Relaxed crystal structures

PrFeSi2 (Cmcm), relaxed in PBE:
{"group": "Cmcm", "cell": {"a": 4.124, "b": 17.027, "c": 4.028}, "sites": [["Pr", "4c", 0, 0.1068, 0.25], ["Fe", "4c", 0, 0.7495, 0.25], ["Si", "4c", 0, 0.3104, 0.25], ["Si", "4c", 0, 0.4618, 0.25]]}

PrFe4B4 (P42/n), relaxed in PBE:
{"group": "P4_2/n", "origin": 2, "cell": {"a": 7.087, "c": 3.801}, "sites": [["Pr", "2a", 0.25, 0.25, 0.25], ["Fe", "8g", 0.6388, 0.118, 0.1438], ["B", "8g", 0.5486, 0.0844, 0.6446]]}

PrFe2B6 (Immm), relaxed in PBE:
{"group": "Immm", "cell": {"a": 6.307, "b": 8.254, "c": 3.185}, "sites": [["Pr", "2a", 0, 0, 0], ["Fe", "4h", 0, 0.3441, 0.5], ["B", "4f", 0.1369, 0.5, 0], ["B", "8n", 0.2331, 0.3023, 0]]}

PrFe2B6 (Cmmm), relaxed in PBE:
{"group": "Cmmm", "cell": {"a": 4.484, "b": 11.433, "c": 3.32}, "sites": [["Pr", "2a", 0, 0, 0], ["Fe", "4i", 0, 0.2914, 0], ["B", "4j", 0, 0.4218, 0.5], ["B", "8q", 0.1928, 0.1761, 0.5]]}

Pr5Fe2B6 (R-3m), relaxed in PBE:
{"group": "R-3m", "cell": {"a": 5.503, "c": 24.8}, "sites": [["Pr", "3a", 0, 0, 0], ["Pr", "6c", 0, 0, 0.2509], ["Pr", "6c", 0, 0, 0.4174], ["Fe", "6c", 0, 0, 0.1232], ["B", "18g", 0.3343, 0, 0.5]]}

PrFeB4 (Cmmm), relaxed in PBE:
{"group": "Cmmm", "cell": {"a": 7.437, "b": 9.521, "c": 3.497}, "sites": [["Pr", "4i", 0, 0.3027, 0], ["Fe", "4g", 0.1714, 0, 0], ["B", "4h", 0.3589, 0, 0.5], ["B", "4j", 0, 0.0883, 0.5], ["B", "8q", 0.2184, 0.1529, 0.5]]}

PrFe2B6 (Pmma), relaxed in PBE:
{"group": "Pmma", "cell": {"a": 8.369, "b": 3.324, "c": 6.129}, "sites": [["Pr", "2e", 0.25, 0, 0.6285], ["Fe", "4i", 0.1066, 0, 0.1365], ["B", "2f", 0.25, 0.5, 0.9871], ["B", "2f", 0.25, 0.5, 0.2754], ["B", "4j", 0.0604, 0.5, 0.8837], ["B", "4j", 0.044, 0.5, 0.366]]}

Pr2Fe3B12 (Pmm2), relaxed in PBE:
{"group": "Pmm2", "cell": {"a": 3.16, "b": 6.399, "c": 8.158}, "sites": [["Pr", "1a", 0, 0, 0], ["Pr", "1d", 0.5, 0.5, 0.4965], ["Fe", "1c", 0.5, 0, 0.3442], ["Fe", "1c", 0.5, 0, 0.6558], ["Fe", "1b", 0, 0.5, 0.8361], ["B", "2g", 0, 0.1362, 0.4983], ["B", "2h", 0.5, 0.3688, 0.0029], ["B", "2g", 0, 0.2285, 0.296], ["B", "2g", 0, 0.2342, 0.6977], ["B", "2h", 0.5, 0.2704, 0.8037], ["B", "2h", 0.5, 0.2588, 0.1965]]}

PrCr2B6 (Immm), relaxed in PBE:
{"group": "Immm", "cell": {"a": 6.597, "b": 8.358, "c": 3.113}, "sites": [["Pr", "2a", 0, 0, 0], ["Cr", "4h", 0, 0.346, 0.5], ["B", "4f", 0.1372, 0.5, 0], ["B", "8n", 0.2343, 0.302, 0]]}
